Relaxed structures: Fm-3m CaF2(110) on Cc Cu2GeSe3(010)

2 cells of CaF2(110) on 1 of Cu2GeSe3(010), with [1-12] along [100]; the film is strained by +2.5% and +1.6% in the plane and −1.9% along its normal. The learned potential PET-MAD placed the film on the substrate, for up to three pairs of terminations. DFT then relaxed up to 6 Å on each side of the interface, with the rest of the substrate held and the rest of the film rigid, and the same atoms of each slab alone.

The interface (20 Ca, 16 Cu, 40 F, 8 Ge and 24 Se atoms), relaxed in r2SCAN+rVV10:
108
Lattice="6.7544 0 0 2.2289 6.4211 0 0 0 56" pbc="T T F"
Se 4.342 0.842 7.377
Se 2.066 3.983 7.472
Ge 4.053 3.005 8.142
Cu 8.474 6.187 8.269
Cu 3.401 0.118 9.471
Cu 7.79 3.293 9.548
Se 1.08 0.874 9.616
Se 5.524 4.112 9.58
Ge 6.646 0.155 11.517
Cu 4.47 3.204 11.543
Se 2.186 4.075 11.541
Se 4.372 0.816 11.557
Se 1.094 0.86 13.546
Se 5.472 4.036 13.544
Cu 3.364 0 13.554
Ge 7.739 3.352 13.571
Cu 6.667 0.034 15.46
Se 4.432 0.865 15.5
Cu 4.404 3.244 15.528
Se 2.169 4.075 15.488
Ge 3.247 0.141 17.418
Se 0.981 0.826 17.444
Cu 7.855 3.211 17.434
Se 5.585 4.07 17.442
Cu 6.741 0 19.445
Se 4.471 0.86 19.437
Se 2.095 4.036 19.436
Ge 4.362 3.352 19.462
Cu 3.29 0.034 21.352
Se 1.054 0.865 21.392
Cu 7.782 3.244 21.419
Se 5.546 4.075 21.379
Ge 6.624 0.141 23.309
Se 4.358 0.826 23.335
Cu 4.478 3.211 23.326
Se 2.208 4.07 23.334
Se 1.076 0.865 25.345
Ge 7.755 3.362 25.349
Se 5.483 4.017 25.334
Cu 5.567 6.406 25.326
Se 2.259 4.117 27.223
Cu 6.621 0.084 27.287
Se 4.356 0.85 27.319
Cu 4.501 3.238 27.37
Cu 7.513 3.072 28.649
Ge 5.31 6.334 29.064
Se 0.926 0.842 29.315
Se 5.519 4.008 29.397
F 3.882 0.526 30.66
Ca 3.785 2.958 31.633
Ca 8.38 6.015 31.627
F 1.601 3.695 31.654
F 3.742 5.229 31.746
F 5.723 1.807 31.894
F 2.742 1.899 33.361
Ca 7.113 2.8 33.366
F 7.052 5.374 33.361
F 0.45 0.427 33.548
F 4.914 3.681 33.547
Ca 4.828 6.001 33.539
F 5.973 1.988 35.347
Ca 3.747 2.79 35.339
F 1.482 3.611 35.255
Ca 8.216 6.033 35.339
F 3.746 0.403 35.384
F 3.692 5.185 35.383
F 0.372 0.402 37.22
F 2.595 1.99 37.22
Ca 7.106 2.801 37.22
F 4.864 3.613 37.22
F 7.087 5.2 37.22
Ca 4.843 6.011 37.22
F 3.749 0.402 39.102
F 5.972 1.99 39.102
Ca 3.729 2.801 39.102
F 1.487 3.613 39.102
F 3.709 5.2 39.102
Ca 8.22 6.011 39.102
F 0.372 0.402 40.985
F 2.595 1.99 40.985
Ca 7.106 2.801 40.985
F 4.864 3.613 40.985
F 7.087 5.2 40.985
Ca 4.843 6.011 40.985
F 3.749 0.402 42.868
F 5.972 1.99 42.868
Ca 3.729 2.801 42.868
F 1.487 3.613 42.868
F 3.709 5.2 42.868
Ca 8.22 6.011 42.868
Ca 7.105 2.8 44.721
Ca 4.843 6.011 44.721
F 0.372 0.402 44.76
F 2.599 1.989 44.76
F 4.864 3.612 44.76
F 7.09 5.2 44.76
F 3.756 0.403 46.606
F 5.965 1.98 46.608
F 1.494 3.613 46.606
F 3.702 5.19 46.608
Ca 3.728 2.796 46.717
Ca 8.22 6.007 46.717
Ca 7.106 2.795 48.344
Ca 4.844 6.005 48.344
F 0.439 0.446 48.529
F 2.532 1.937 48.522
F 4.931 3.657 48.529
F 7.024 5.148 48.522

The strained slab of Fm-3m CaF2(110) alone (20 Ca and 40 F atoms), relaxed in r2SCAN+rVV10:
60
Lattice="6.7544 0 0 2.2289 6.4211 0 0 0 30.24" pbc="T T F"
F 3.82 0.451 6.654
F 5.922 1.946 6.655
F 1.557 3.662 6.654
F 3.659 5.156 6.655
Ca 3.739 2.804 6.816
Ca 8.231 6.014 6.816
Ca 7.116 2.804 8.454
Ca 4.854 6.015 8.454
F 0.388 0.41 8.558
F 2.599 1.988 8.558
F 4.879 3.621 8.558
F 7.09 5.198 8.558
F 3.759 0.408 10.408
F 5.985 1.994 10.408
Ca 3.74 2.806 10.444
F 1.497 3.618 10.408
F 3.723 5.205 10.408
Ca 8.232 6.016 10.444
F 0.383 0.408 12.297
F 2.606 1.996 12.297
Ca 7.117 2.807 12.297
F 4.875 3.619 12.297
F 7.098 5.206 12.297
Ca 4.854 6.017 12.297
F 3.76 0.408 14.179
F 5.983 1.996 14.179
Ca 3.74 2.807 14.179
F 1.498 3.619 14.179
F 3.72 5.206 14.179
Ca 8.231 6.017 14.179
F 0.383 0.408 16.062
F 2.606 1.996 16.062
Ca 7.117 2.807 16.062
F 4.875 3.619 16.062
F 7.098 5.206 16.062
Ca 4.854 6.017 16.062
F 3.76 0.408 17.945
F 5.983 1.996 17.945
Ca 3.74 2.807 17.944
F 1.498 3.619 17.945
F 3.72 5.206 17.945
Ca 8.231 6.017 17.944
F 0.383 0.408 19.837
F 2.61 1.995 19.837
Ca 7.116 2.807 19.798
F 4.875 3.618 19.837
F 7.101 5.206 19.837
Ca 4.854 6.017 19.798
F 3.768 0.409 21.683
F 5.976 1.986 21.685
F 1.505 3.619 21.683
F 3.713 5.196 21.685
Ca 3.739 2.802 21.794
Ca 8.231 6.013 21.794
Ca 7.117 2.801 23.421
Ca 4.855 6.011 23.421
F 0.45 0.452 23.606
F 2.543 1.943 23.599
F 4.942 3.663 23.606
F 7.034 5.154 23.599
